Relaxed structures: F-43m AlAs(111)A on P21/m Zn3Mo2O9(001)

8 cells of AlAs(111)A on 2 of Zn3Mo2O9(001), with [10-1] along [100]; the film is strained by +2.2% and −3.7% in the plane and +0.4% along its normal. The learned potential PET-MAD placed the film on the substrate, for up to three pairs of terminations. DFT then relaxed up to 6 Å on each side of the interface, with the rest of the substrate held and the rest of the film rigid, and the same atoms of each slab alone.

The interface (56 Al, 56 As, 24 Mo, 108 O and 36 Zn atoms), relaxed in r2SCAN+rVV10:
280
Lattice="0 7.7214 0 -14.1818 0 0 0 0 57.6" pbc="T T F"
O -8.866 3.381 6.935
O -1.775 3.381 6.935
O -12.411 4.559 7.011
O -5.32 4.559 7.011
Zn -10.638 3.959 7.092
Zn -7.092 3.959 7.093
Zn -3.547 3.959 7.092
Zn -0.001 3.959 7.093
O -8.87 0.161 8.061
O -1.779 0.161 8.061
Zn -8.865 2.074 8.365
Zn -1.774 2.074 8.365
O -13.85 2.291 8.365
O -10.969 2.291 8.366
O -6.759 2.291 8.365
O -3.878 2.291 8.366
O -10.307 5.458 8.577
O -7.424 5.463 8.571
O -3.216 5.458 8.577
O -0.333 5.463 8.571
Zn -12.412 5.648 8.613
Zn -5.321 5.648 8.613
O -12.409 7.57 8.768
O -5.319 7.57 8.768
Mo -8.867 6.405 9.004
Mo -1.776 6.405 9.004
Mo -12.41 1.564 9.106
Mo -5.319 1.564 9.106
O -8.865 2.199 10.332
O -1.774 2.199 10.332
O -12.408 5.049 10.493
O -5.317 5.049 10.493
O -8.865 6.798 10.714
O -1.774 6.798 10.714
O -12.41 1.802 10.841
O -5.319 1.802 10.841
Mo -8.864 2.426 12.066
Mo -1.773 2.426 12.066
Mo -12.409 5.428 12.203
Mo -5.318 5.428 12.203
O -8.864 4.16 12.36
O -1.773 4.16 12.36
Zn -8.864 6.088 12.534
Zn -1.773 6.088 12.534
O -13.841 6.386 12.644
O -10.976 6.386 12.644
O -6.751 6.386 12.644
O -3.886 6.386 12.644
O -10.296 1.674 12.809
O -7.432 1.674 12.809
O -3.205 1.674 12.809
O -0.341 1.674 12.809
Zn -12.409 1.994 12.769
Zn -5.318 1.994 12.769
O -12.409 3.917 13.112
O -5.318 3.917 13.112
O -8.864 7.024 14.244
O -1.773 7.024 14.244
Zn -10.636 0.067 14.29
Zn -7.091 0.067 14.29
Zn -3.545 0.067 14.29
Zn 0 0.067 14.29
O -12.409 0.83 14.336
O -5.318 0.83 14.336
O -8.864 3.938 15.468
O -1.773 3.938 15.468
Zn -8.864 5.861 15.811
Zn -1.773 5.861 15.811
O -13.841 6.18 15.772
O -10.977 6.18 15.772
O -6.75 6.18 15.772
O -3.886 6.18 15.772
O -10.296 1.468 15.937
O -7.431 1.468 15.937
O -3.205 1.468 15.937
O -0.34 1.468 15.937
Zn -12.409 1.767 16.046
Zn -5.318 1.767 16.046
O -12.409 3.695 16.22
O -5.318 3.695 16.22
Mo -8.864 2.427 16.377
Mo -1.773 2.427 16.377
Mo -12.409 5.428 16.514
Mo -5.318 5.428 16.514
O -8.864 5.999 17.747
O -1.773 5.999 17.747
O -12.409 1.165 17.904
O -5.318 1.165 17.904
O -8.864 2.796 18.095
O -1.773 2.796 18.095
O -12.409 5.683 18.251
O -5.318 5.683 18.251
Mo -8.864 6.253 19.485
Mo -1.773 6.253 19.485
Mo -12.409 1.534 19.622
Mo -5.318 1.534 19.622
O -8.864 0.266 19.779
O -1.773 0.266 19.779
Zn -8.864 2.194 19.953
Zn -1.773 2.194 19.953
O -13.841 2.492 20.062
O -10.976 2.492 20.062
O -6.751 2.492 20.062
O -3.886 2.492 20.062
O -10.296 5.502 20.227
O -7.432 5.502 20.227
O -3.205 5.502 20.227
O -0.341 5.502 20.227
Zn -12.409 5.821 20.188
Zn -5.318 5.821 20.188
O -12.409 0.023 20.53
O -5.318 0.023 20.53
O -8.864 3.13 21.662
O -1.773 3.13 21.662
Zn -10.636 3.894 21.709
Zn -7.091 3.894 21.709
Zn -3.545 3.894 21.709
Zn 0 3.894 21.709
O -12.409 4.658 21.755
O -5.318 4.658 21.755
O -8.864 0.044 22.887
O -1.773 0.044 22.887
O -10.944 2.146 22.91
O -6.756 2.177 23.03
O -3.947 2.215 23.13
O -13.828 2.27 23.136
Zn -1.748 1.932 23.152
Zn -8.859 1.95 23.198
O -3.139 5.287 23.221
O -10.331 5.262 23.32
O -0.284 5.315 23.463
Zn -5.329 5.503 23.54
O -7.429 5.306 23.563
Zn -12.408 5.586 23.553
O -5.299 7.436 23.63
Mo -5.365 1.453 23.846
Mo -12.345 1.555 23.816
Mo -1.773 6.244 23.789
Mo -8.933 6.261 23.811
O -12.415 7.523 23.778
O -1.95 2.48 24.97
O -8.707 2.069 25.135
O -4.742 4.907 25.341
O -12.085 2.148 25.438
O -2.002 6.584 25.495
O -9.229 6.698 25.469
O -5.532 1.771 25.584
O -12.358 5.375 25.616
Mo -1.723 2.89 26.632
O -0.134 3.877 26.624
Mo -8.998 2.427 26.828
O -9.465 4.101 26.928
Mo -4.503 5.216 27.046
O -2.77 4.415 27.149
Mo -12.903 4.98 27.21
O -6.152 6.035 27.25
Zn -12.231 1.685 27.348
Zn -4.809 2.037 27.274
Zn -9.673 6.103 27.328
Zn -1.74 6.897 27.44
O -10.287 1.411 27.494
O -2.987 1.776 27.543
As -0.274 1.05 27.601
O -7.565 2.096 27.908
O -11.448 6.309 28.125
O -3.685 6.698 28.059
O -12.025 3.548 28.184
O -5.03 3.751 28.204
O -0.173 5.758 28.292
As -7.53 6.68 28.278
Al -7.685 1.337 29.586
Al -11.405 6.962 29.781
Al -4.083 7.139 29.776
Al -0.645 1.459 29.95
Al -11.433 3.375 29.878
Al -4.353 3.447 29.873
Al -0.572 5.39 29.984
Al -7.75 5.319 30.225
As -5.402 1.363 30.546
As -9.008 3.272 30.588
As -1.945 3.438 30.584
As -12.481 1.317 30.679
As -9.133 7.308 30.723
As -1.876 7.265 30.796
As -5.39 5.362 30.877
As -12.55 5.206 30.951
Al -12.523 1.416 33.144
Al -5.448 1.419 33.104
Al -9.019 3.344 33.092
Al -1.916 3.37 33.098
Al -9.017 7.234 33.167
Al -1.914 7.216 33.219
Al -12.538 5.287 33.311
Al -5.431 5.297 33.266
As -10.226 1.428 34.007
As -3.135 1.428 34.007
As -13.771 3.358 34.007
As -6.681 3.358 34.007
As -10.226 5.289 34.007
As -3.135 5.289 34.007
As -13.771 7.219 34.007
As -6.681 7.219 34.007
Al -10.189 1.427 36.46
Al -3.098 1.427 36.46
Al -13.734 3.358 36.46
Al -6.643 3.358 36.46
Al -10.189 5.288 36.46
Al -3.098 5.288 36.46
Al -13.734 7.218 36.46
Al -6.643 7.218 36.46
As -7.862 1.428 37.292
As -0.771 1.428 37.292
As -11.408 3.358 37.292
As -4.317 3.358 37.292
As -7.862 5.289 37.292
As -0.771 5.289 37.292
As -11.408 7.219 37.292
As -4.317 7.219 37.292
Al -7.825 1.427 39.746
Al -0.734 1.427 39.746
Al -11.37 3.358 39.746
Al -4.279 3.358 39.746
Al -7.825 5.288 39.746
Al -0.734 5.288 39.746
Al -11.37 7.218 39.746
Al -4.279 7.218 39.746
As -12.59 1.428 40.578
As -5.499 1.428 40.578
As -9.044 3.358 40.578
As -1.953 3.358 40.578
As -12.59 5.289 40.578
As -5.499 5.289 40.578
As -9.044 7.219 40.578
As -1.953 7.219 40.578
Al -12.552 1.427 43.032
Al -5.461 1.427 43.032
Al -9.007 3.358 43.032
Al -1.916 3.358 43.032
Al -12.552 5.288 43.032
Al -5.461 5.288 43.032
Al -9.007 7.218 43.032
Al -1.916 7.218 43.032
As -10.226 1.428 43.864
As -3.135 1.428 43.864
As -13.771 3.358 43.864
As -6.681 3.358 43.864
As -10.226 5.289 43.864
As -3.135 5.289 43.864
As -13.771 7.219 43.864
As -6.681 7.219 43.864
Al -10.265 1.417 46.327
Al -3.175 1.448 46.326
Al -13.806 3.364 46.318
Al -6.695 3.364 46.322
Al -10.266 5.309 46.326
Al -3.174 5.278 46.327
Al -13.786 7.224 46.322
Al -6.716 7.225 46.318
As -4.398 3.364 47.127
As -11.489 7.224 47.127
As -0.858 1.415 47.153
As -7.948 1.453 47.154
As -11.467 3.364 47.157
As -7.948 5.275 47.153
As -0.857 5.314 47.154
As -4.376 7.224 47.157
Al -12.059 3.366 49.545
Al -4.968 7.227 49.545
Al -7.721 1.037 49.571
Al -0.633 1.838 49.568
Al -4.426 3.37 49.587
Al -0.63 4.897 49.571
Al -7.724 5.698 49.568
Al -11.517 7.231 49.587
As -2.15 3.367 50.638
As -9.241 7.228 50.638
As -12.724 1.376 50.663
As -5.63 1.498 50.66
As -5.633 5.237 50.663
As -12.72 5.359 50.66

The strained slab of F-43m AlAs(111)A alone (56 Al and 56 As atoms), relaxed in r2SCAN+rVV10:
112
Lattice="0 7.7214 0 -14.1818 0 0 0 0 35.84" pbc="T T F"
As -13.639 7.204 6.644
As -6.548 7.205 6.645
Al -7.626 1.069 8.289
Al -0.535 1.068 8.288
Al -7.625 5.62 8.29
Al -0.535 5.618 8.288
Al -11.738 7.205 8.338
Al -4.646 7.204 8.338
As -8.743 3.345 8.907
As -1.651 3.343 8.908
Al -11.147 3.344 8.965
Al -4.055 3.343 8.967
As -9.259 7.205 9.193
As -2.167 7.204 9.193
As -12.536 1.479 9.394
As -5.445 1.478 9.394
As -12.536 5.209 9.394
As -5.444 5.208 9.394
Al -8.963 3.345 11.569
Al -1.872 3.345 11.569
Al -9.037 7.206 11.644
Al -1.946 7.206 11.645
Al -12.521 1.421 11.798
Al -5.43 1.421 11.798
Al -12.521 5.27 11.798
Al -5.43 5.27 11.798
As -10.216 1.415 12.539
As -3.125 1.415 12.539
As -13.761 3.346 12.539
As -6.67 3.346 12.539
As -10.216 5.276 12.539
As -3.125 5.276 12.539
As -13.761 7.206 12.539
As -6.67 7.206 12.539
Al -10.178 1.415 14.993
Al -3.087 1.415 14.993
Al -13.723 3.345 14.993
Al -6.633 3.345 14.993
Al -10.178 5.275 14.993
Al -3.087 5.275 14.993
Al -13.723 7.206 14.993
Al -6.633 7.206 14.993
As -7.852 1.415 15.825
As -0.761 1.415 15.825
As -11.397 3.346 15.825
As -4.306 3.346 15.825
As -7.852 5.276 15.825
As -0.761 5.276 15.825
As -11.397 7.206 15.825
As -4.306 7.206 15.825
Al -7.814 1.415 18.279
Al -0.724 1.415 18.279
Al -11.36 3.345 18.279
Al -4.269 3.345 18.279
Al -7.814 5.275 18.279
Al -0.724 5.275 18.279
Al -11.36 7.206 18.279
Al -4.269 7.206 18.279
As -12.579 1.415 19.111
As -5.488 1.415 19.111
As -9.034 3.346 19.111
As -1.943 3.346 19.111
As -12.579 5.276 19.111
As -5.488 5.276 19.111
As -9.034 7.206 19.111
As -1.943 7.206 19.111
Al -12.542 1.415 21.564
Al -5.451 1.415 21.564
Al -8.996 3.345 21.564
Al -1.905 3.345 21.564
Al -12.542 5.275 21.564
Al -5.451 5.275 21.564
Al -8.996 7.206 21.564
Al -1.905 7.206 21.564
As -10.216 1.415 22.397
As -3.125 1.415 22.397
As -13.761 3.346 22.397
As -6.67 3.346 22.397
As -10.216 5.276 22.397
As -3.125 5.276 22.397
As -13.761 7.206 22.397
As -6.67 7.206 22.397
Al -10.255 1.404 24.86
Al -3.164 1.435 24.859
Al -13.796 3.351 24.851
Al -6.684 3.351 24.855
Al -10.255 5.296 24.859
Al -3.164 5.265 24.86
Al -13.775 7.212 24.855
Al -6.705 7.212 24.851
As -7.937 1.441 25.686
As -0.847 1.402 25.686
As -11.457 3.351 25.69
As -4.387 3.351 25.66
As -7.938 5.263 25.686
As -0.846 5.301 25.686
As -11.478 7.212 25.66
As -4.366 7.212 25.69
Al -7.711 1.024 28.103
Al -0.623 1.825 28.101
Al -12.048 3.354 28.078
Al -4.416 3.357 28.12
Al -0.62 4.885 28.103
Al -7.714 5.686 28.101
Al -11.507 7.218 28.12
Al -4.957 7.215 28.078
As -12.713 1.363 29.196
As -5.619 1.485 29.193
As -2.14 3.355 29.171
As -5.622 5.224 29.196
As -12.71 5.346 29.193
As -9.231 7.215 29.171

The interface (56 Al, 56 As, 24 Mo, 108 O and 36 Zn atoms), relaxed in r2SCAN+rVV10:
280
Lattice="0 7.7214 0 -14.1818 0 0 0 0 60.48" pbc="T T F"
O -8.872 1.805 7.822
O -1.781 1.805 7.822
O -12.408 5.267 7.76
O -5.317 5.267 7.76
O -8.862 4.227 9.264
O -1.771 4.227 9.264
Mo -8.865 2.444 9.379
Mo -1.774 2.444 9.379
Mo -12.408 5.644 9.398
Mo -5.318 5.644 9.398
O -13.942 6.542 9.804
O -10.874 6.542 9.805
O -6.851 6.542 9.804
O -3.783 6.542 9.805
Zn -8.864 5.953 9.974
Zn -1.774 5.953 9.974
O -10.379 1.856 10.202
O -7.347 1.854 10.195
O -3.289 1.856 10.202
O -0.256 1.854 10.195
O -12.409 4.128 10.336
O -5.318 4.128 10.336
Zn -12.41 2.271 10.44
Zn -5.319 2.271 10.44
Zn -10.625 0.105 11.506
Zn -7.106 0.112 11.504
Zn -3.534 0.105 11.506
Zn -0.015 0.112 11.504
O -8.863 7.033 11.57
O -1.772 7.033 11.57
O -12.408 0.823 11.699
O -5.317 0.823 11.699
O -8.866 3.938 12.767
O -1.775 3.938 12.767
Zn -8.865 5.869 13.134
Zn -1.774 5.869 13.134
O -13.836 6.164 13.074
O -10.98 6.163 13.073
O -6.746 6.164 13.074
O -3.89 6.163 13.073
O -10.293 1.473 13.259
O -7.434 1.477 13.255
O -3.202 1.473 13.259
O -0.343 1.477 13.255
Zn -12.409 1.754 13.399
Zn -5.318 1.754 13.399
O -12.409 3.695 13.532
O -5.318 3.695 13.532
Mo -8.864 2.427 13.689
Mo -1.773 2.427 13.689
Mo -12.409 5.428 13.826
Mo -5.318 5.428 13.826
O -8.864 5.999 15.06
O -1.773 5.999 15.06
O -12.409 1.165 15.216
O -5.318 1.165 15.216
O -8.864 2.796 15.407
O -1.773 2.796 15.407
O -12.409 5.683 15.564
O -5.318 5.683 15.564
Mo -8.864 6.253 16.797
Mo -1.773 6.253 16.797
Mo -12.409 1.534 16.934
Mo -5.318 1.534 16.934
O -8.864 0.266 17.091
O -1.773 0.266 17.091
Zn -8.864 2.194 17.265
Zn -1.773 2.194 17.265
O -13.841 2.492 17.374
O -10.976 2.492 17.374
O -6.751 2.492 17.374
O -3.886 2.492 17.374
O -10.296 5.502 17.54
O -7.432 5.502 17.54
O -3.205 5.502 17.54
O -0.341 5.502 17.54
Zn -12.409 5.821 17.5
Zn -5.318 5.821 17.5
O -12.409 0.023 17.843
O -5.318 0.023 17.843
O -8.864 3.13 18.975
O -1.773 3.13 18.975
Zn -10.636 3.894 19.021
Zn -7.091 3.894 19.021
Zn -3.545 3.894 19.021
Zn 0 3.894 19.021
O -12.409 4.658 19.067
O -5.318 4.658 19.067
O -8.864 0.044 20.199
O -1.773 0.044 20.199
Zn -8.864 1.967 20.542
Zn -1.773 1.967 20.542
O -13.841 2.286 20.502
O -10.977 2.286 20.502
O -6.75 2.286 20.502
O -3.886 2.286 20.502
O -10.296 5.296 20.667
O -7.431 5.296 20.667
O -3.205 5.296 20.667
O -0.34 5.296 20.667
Zn -12.409 5.594 20.777
Zn -5.318 5.594 20.777
O -12.409 7.522 20.951
O -5.318 7.522 20.951
Mo -8.864 6.254 21.108
Mo -1.773 6.254 21.108
Mo -12.409 1.534 21.245
Mo -5.318 1.534 21.245
O -8.864 2.105 22.478
O -1.773 2.105 22.478
O -12.409 4.992 22.635
O -5.318 4.992 22.635
O -8.864 6.623 22.826
O -1.773 6.623 22.826
O -12.409 1.789 22.982
O -5.318 1.789 22.982
Mo -8.864 2.359 24.216
Mo -1.773 2.359 24.216
O -1.769 4.098 24.437
Mo -12.409 5.361 24.353
Mo -5.318 5.361 24.353
O -8.861 4.086 24.57
Zn -8.877 6.021 24.749
Zn -1.829 6.005 24.661
O -6.793 6.322 24.654
O -13.826 6.366 24.682
O -7.435 1.577 24.874
O -3.199 1.606 24.944
Zn -5.291 1.928 24.897
Zn -12.414 1.956 24.93
O -10.961 6.287 24.874
O -3.907 6.328 24.852
O -10.31 1.604 24.961
O -0.339 1.611 24.976
O -5.343 3.838 25.206
O -12.496 3.862 25.255
Zn -6.998 7.574 26.261
Zn -14.131 7.657 26.267
Zn -10.641 0.053 26.363
O -5.362 0.794 26.438
O -1.704 6.906 26.354
Zn -3.564 0.005 26.502
O -12.433 0.818 26.538
O -8.84 7.085 26.469
O -2.148 3.865 27.273
O -6.594 5.585 27.28
O -13.04 6.045 27.533
O -7.97 2.622 27.636
O -2.761 1.173 27.921
Zn -1.896 5.744 27.906
O -10.861 2.803 28.016
O -4.973 3.475 28.044
O -3.897 6.115 27.991
Zn -5.953 1.826 28.081
Zn -12.431 1.747 28.307
O -0.126 2.186 28.352
Mo -1.852 2.566 28.413
Mo -5.352 5.174 28.423
Zn -8.653 6.885 28.5
O -10.752 7.205 28.49
Mo -9.253 3.257 28.634
O -9.092 4.991 28.794
Mo -12.333 6.466 29.044
As -6.54 0.006 29.46
O -12.585 0.522 29.931
As -0.748 5.898 29.911
O -2.37 2.912 30.105
O -11.965 5.061 30.109
O -5.771 4.771 30.183
O -9.075 2.546 30.267
Al -13.074 4.793 31.556
Al -5.893 0.633 31.728
Al -12.781 0.763 31.692
Al -2.242 2.724 31.853
Al -5.657 4.608 31.901
Al -1.952 6.583 31.884
Al -9.146 2.68 32.026
Al -9.261 6.432 32.411
As -3.46 0.713 32.517
As -14.018 2.718 32.494
As -10.478 0.755 32.67
As -6.829 2.648 32.728
As -10.615 4.505 32.692
As -3.333 4.699 32.709
As -6.908 6.462 32.843
As -13.889 6.673 32.87
Al -3.384 0.733 35.047
Al -13.993 2.674 35.051
Al -10.459 4.593 35.148
Al -3.368 4.606 35.145
Al -10.467 0.739 35.154
Al -6.891 2.668 35.165
Al -13.976 6.54 35.247
Al -6.899 6.522 35.25
As -8.134 0.739 35.985
As -1.043 0.739 35.985
As -11.679 2.669 35.985
As -4.589 2.669 35.985
As -8.134 4.6 35.985
As -1.043 4.6 35.985
As -11.679 6.53 35.985
As -4.589 6.53 35.985
Al -8.097 0.738 38.438
Al -1.006 0.738 38.438
Al -11.642 2.669 38.438
Al -4.551 2.669 38.438
Al -8.097 4.599 38.438
Al -1.006 4.599 38.438
Al -11.642 6.529 38.438
Al -4.551 6.529 38.438
As -12.861 0.739 39.27
As -5.77 0.739 39.27
As -9.316 2.669 39.27
As -2.225 2.669 39.27
As -12.861 4.6 39.27
As -5.77 4.6 39.27
As -9.316 6.53 39.27
As -2.225 6.53 39.27
Al -12.824 0.738 41.724
Al -5.733 0.738 41.724
Al -9.278 2.669 41.724
Al -2.188 2.669 41.724
Al -12.824 4.599 41.724
Al -5.733 4.599 41.724
Al -9.278 6.529 41.724
Al -2.188 6.529 41.724
As -10.498 0.739 42.556
As -3.407 0.739 42.556
As -14.043 2.669 42.556
As -6.952 2.669 42.556
As -10.498 4.6 42.556
As -3.407 4.6 42.556
As -14.043 6.53 42.556
As -6.952 6.53 42.556
Al -10.46 0.738 45.01
Al -3.369 0.738 45.01
Al -14.006 2.669 45.01
Al -6.915 2.669 45.01
Al -10.46 4.599 45.01
Al -3.369 4.599 45.01
Al -14.006 6.529 45.01
Al -6.915 6.529 45.01
As -8.134 0.739 45.842
As -1.043 0.739 45.842
As -11.679 2.669 45.842
As -4.589 2.669 45.842
As -8.134 4.6 45.842
As -1.043 4.6 45.842
As -11.679 6.53 45.842
As -4.589 6.53 45.842
Al -1.082 0.728 48.305
Al -8.174 0.759 48.304
Al -11.694 2.675 48.3
Al -4.624 2.675 48.296
Al -8.173 4.589 48.305
Al -1.083 4.62 48.304
Al -11.714 6.536 48.296
Al -4.603 6.535 48.3
As -5.856 0.726 49.131
As -12.947 0.764 49.132
As -9.397 2.675 49.105
As -2.284 2.675 49.135
As -12.947 4.586 49.131
As -5.856 4.625 49.132
As -9.375 6.535 49.135
As -2.306 6.535 49.105
Al -12.72 0.348 51.548
Al -5.632 1.149 51.546
Al -2.876 2.678 51.523
Al -5.629 4.209 51.548
Al -12.723 5.009 51.546
Al -9.967 6.538 51.523
Al -9.425 2.681 51.565
Al -2.334 6.542 51.565
As -3.541 0.687 52.642
As -10.629 0.809 52.638
As -7.149 2.678 52.616
As -10.632 4.548 52.642
As -3.538 4.67 52.638
As -0.059 6.539 52.616

The interface (56 Al, 56 As, 24 Mo, 108 O and 36 Zn atoms), relaxed in r2SCAN+rVV10:
280
Lattice="0 7.7214 0 -14.1818 0 0 0 0 57.6" pbc="T T F"
O -8.866 3.381 6.923
O -1.775 3.381 6.923
O -12.411 4.559 6.999
O -5.32 4.559 6.999
Zn -10.638 3.959 7.079
Zn -7.092 3.959 7.081
Zn -3.547 3.959 7.079
Zn -0.001 3.959 7.081
O -8.87 0.161 8.049
O -1.779 0.161 8.049
Zn -8.865 2.074 8.353
Zn -1.774 2.074 8.353
O -13.85 2.291 8.352
O -10.969 2.291 8.354
O -6.759 2.291 8.352
O -3.878 2.291 8.354
O -10.307 5.458 8.565
O -7.424 5.463 8.559
O -3.216 5.458 8.565
O -0.333 5.463 8.559
Zn -12.412 5.648 8.601
Zn -5.321 5.648 8.601
O -12.409 7.57 8.756
O -5.319 7.57 8.756
Mo -8.867 6.405 8.992
Mo -1.776 6.405 8.992
Mo -12.41 1.564 9.094
Mo -5.319 1.564 9.094
O -8.865 2.199 10.32
O -1.774 2.199 10.32
O -12.408 5.049 10.481
O -5.317 5.049 10.481
O -8.865 6.798 10.702
O -1.774 6.798 10.702
O -12.41 1.802 10.829
O -5.319 1.802 10.829
Mo -8.864 2.426 12.054
Mo -1.773 2.426 12.054
Mo -12.409 5.428 12.191
Mo -5.318 5.428 12.191
O -8.864 4.16 12.348
O -1.773 4.16 12.348
Zn -8.864 6.088 12.522
Zn -1.773 6.088 12.522
O -13.841 6.386 12.632
O -10.976 6.386 12.632
O -6.751 6.386 12.632
O -3.886 6.386 12.632
O -10.296 1.674 12.797
O -7.432 1.674 12.797
O -3.205 1.674 12.797
O -0.341 1.674 12.797
Zn -12.409 1.994 12.757
Zn -5.318 1.994 12.757
O -12.409 3.917 13.1
O -5.318 3.917 13.1
O -8.864 7.024 14.232
O -1.773 7.024 14.232
Zn -10.636 0.067 14.278
Zn -7.091 0.067 14.278
Zn -3.545 0.067 14.278
Zn 0 0.067 14.278
O -12.409 0.83 14.324
O -5.318 0.83 14.324
O -8.864 3.938 15.456
O -1.773 3.938 15.456
Zn -8.864 5.861 15.799
Zn -1.773 5.861 15.799
O -13.841 6.18 15.759
O -10.977 6.18 15.759
O -6.75 6.18 15.759
O -3.886 6.18 15.759
O -10.296 1.468 15.925
O -7.431 1.468 15.925
O -3.205 1.468 15.925
O -0.34 1.468 15.925
Zn -12.409 1.767 16.034
Zn -5.318 1.767 16.034
O -12.409 3.695 16.208
O -5.318 3.695 16.208
Mo -8.864 2.427 16.365
Mo -1.773 2.427 16.365
Mo -12.409 5.428 16.502
Mo -5.318 5.428 16.502
O -8.864 5.999 17.735
O -1.773 5.999 17.735
O -12.409 1.165 17.892
O -5.318 1.165 17.892
O -8.864 2.796 18.083
O -1.773 2.796 18.083
O -12.409 5.683 18.239
O -5.318 5.683 18.239
Mo -8.864 6.253 19.473
Mo -1.773 6.253 19.473
Mo -12.409 1.534 19.61
Mo -5.318 1.534 19.61
O -8.864 0.266 19.767
O -1.773 0.266 19.767
Zn -8.864 2.194 19.94
Zn -1.773 2.194 19.94
O -13.841 2.492 20.05
O -10.976 2.492 20.05
O -6.751 2.492 20.05
O -3.886 2.492 20.05
O -10.296 5.502 20.215
O -7.432 5.502 20.215
O -3.205 5.502 20.215
O -0.341 5.502 20.215
Zn -12.409 5.821 20.175
Zn -5.318 5.821 20.175
O -12.409 0.023 20.518
O -5.318 0.023 20.518
O -8.864 3.13 21.65
O -1.773 3.13 21.65
Zn -10.636 3.894 21.697
Zn -7.091 3.894 21.697
Zn -3.545 3.894 21.697
Zn 0 3.894 21.697
O -12.409 4.658 21.743
O -5.318 4.658 21.743
O -8.864 0.044 22.875
O -1.773 0.044 22.875
O -6.631 2.226 23.014
O -13.733 2.271 23.056
Zn -1.722 1.942 23.164
Zn -8.837 1.951 23.157
O -12.183 7.601 23.24
O -3.816 2.25 23.28
O -7.462 5.304 23.333
O -10.886 2.425 23.382
O -10.319 5.328 23.446
O -0.346 5.339 23.393
Zn -12.415 5.688 23.397
O -3.216 5.309 23.463
Zn -5.335 5.539 23.487
O -5.261 7.458 23.608
Mo -8.866 6.282 23.821
Mo -12.342 1.504 23.857
Mo -5.293 1.471 23.895
Mo -1.781 6.29 23.854
O -8.43 2.083 25.011
O -1.417 2.524 24.965
O -5.604 4.825 25.334
O -12.574 5.892 25.351
O -8.769 6.755 25.517
O -1.755 6.767 25.548
O -12.55 1.411 25.598
O -5.442 1.688 25.633
Mo -8.809 2.494 26.658
Mo -1.751 2.679 26.665
O -9.222 4.204 26.661
O -2.207 4.359 26.927
O -12.056 3.786 26.969
Mo -5.393 5.2 27.022
Mo -12.442 5.46 27.023
O -4.307 6.577 27.046
O -10.179 1.527 27.123
O -3.048 1.575 27.051
Zn -9.056 6.068 27.328
Zn -2.272 6.365 27.438
Zn -4.995 1.457 27.508
Zn -12.112 1.908 27.498
O -7.353 1.949 27.638
O -0.292 2.027 27.574
O -11.024 6.529 27.64
O -7.059 5.567 27.705
O -14.106 5.693 27.693
O -4.73 3.689 27.767
Al -0.451 1.497 29.323
Al -7.508 1.788 29.455
Al -0.227 5.431 29.52
Al -11.167 6.955 29.459
Al -4.217 3.615 29.585
Al -7.294 5.354 29.599
As -1.8 7.26 29.719
As -12.267 1.37 29.846
As -5.161 1.394 29.94
As -8.942 3.623 29.928
As -8.739 7.361 29.856
As -1.728 3.488 30.006
As -12.15 4.855 30.093
As -5.003 5.796 30.146
Al -12.345 1.51 32.342
Al -8.83 3.46 32.338
Al -1.8 7.229 32.271
Al -5.267 1.425 32.413
Al -1.733 3.399 32.439
Al -12.385 5.348 32.427
Al -8.84 7.272 32.39
Al -5.275 5.316 32.466
As -2.955 1.442 33.21
As -10.042 1.51 33.198
As -13.595 3.398 33.242
As -6.513 3.368 33.224
As -13.639 7.305 33.163
As -6.532 7.252 33.245
As -2.95 5.328 33.258
As -10.06 5.361 33.252
Al -10.081 1.478 35.677
Al -2.99 1.478 35.677
Al -13.626 3.408 35.677
Al -6.535 3.408 35.677
Al -10.081 5.339 35.677
Al -2.99 5.339 35.677
Al -13.626 7.269 35.677
Al -6.535 7.269 35.677
As -7.755 1.478 36.509
As -0.664 1.478 36.509
As -11.3 3.409 36.509
As -4.209 3.409 36.509
As -7.755 5.339 36.509
As -0.664 5.339 36.509
As -11.3 7.269 36.509
As -4.209 7.269 36.509
Al -7.717 1.478 38.963
Al -0.626 1.478 38.963
Al -11.262 3.408 38.963
Al -4.172 3.408 38.963
Al -7.717 5.339 38.963
Al -0.626 5.339 38.963
Al -11.262 7.269 38.963
Al -4.172 7.269 38.963
As -12.482 1.478 39.795
As -5.391 1.478 39.795
As -8.936 3.409 39.795
As -1.845 3.409 39.795
As -12.482 5.339 39.795
As -5.391 5.339 39.795
As -8.936 7.269 39.795
As -1.845 7.269 39.795
Al -12.444 1.478 42.248
Al -5.354 1.478 42.248
Al -8.899 3.408 42.248
Al -1.808 3.408 42.248
Al -12.444 5.339 42.248
Al -5.354 5.339 42.248
Al -8.899 7.269 42.248
Al -1.808 7.269 42.248
As -10.118 1.478 43.081
As -3.027 1.478 43.081
As -13.664 3.409 43.081
As -6.573 3.409 43.081
As -10.118 5.339 43.081
As -3.027 5.339 43.081
As -13.664 7.269 43.081
As -6.573 7.269 43.081
Al -10.081 1.478 45.534
Al -2.99 1.478 45.534
Al -13.626 3.408 45.534
Al -6.535 3.408 45.534
Al -10.081 5.339 45.534
Al -2.99 5.339 45.534
Al -13.626 7.269 45.534
Al -6.535 7.269 45.534
As -7.765 1.477 46.299
As -11.314 3.416 46.294
As -4.223 3.402 46.295
As -0.674 5.338 46.299
As -11.314 7.262 46.295
As -4.223 7.277 46.294
As -0.662 1.48 46.523
As -7.753 5.34 46.523
Al -7.672 1.48 48.726
Al -4.353 3.244 48.714
Al -11.448 3.585 48.713
Al -0.582 5.34 48.726
Al -11.444 7.105 48.714
Al -4.357 7.445 48.713
Al -0.668 1.489 49.099
Al -7.759 5.35 49.099
As -12.413 1.481 49.638
As -9.089 3.357 49.601
As -2.005 3.477 49.609
As -5.322 5.342 49.638
As -1.998 7.217 49.601
As -9.096 7.337 49.609
As -5.52 1.484 49.854
As -12.611 5.345 49.854
Al -10.2 1.491 50.624
Al -3.109 5.352 50.624
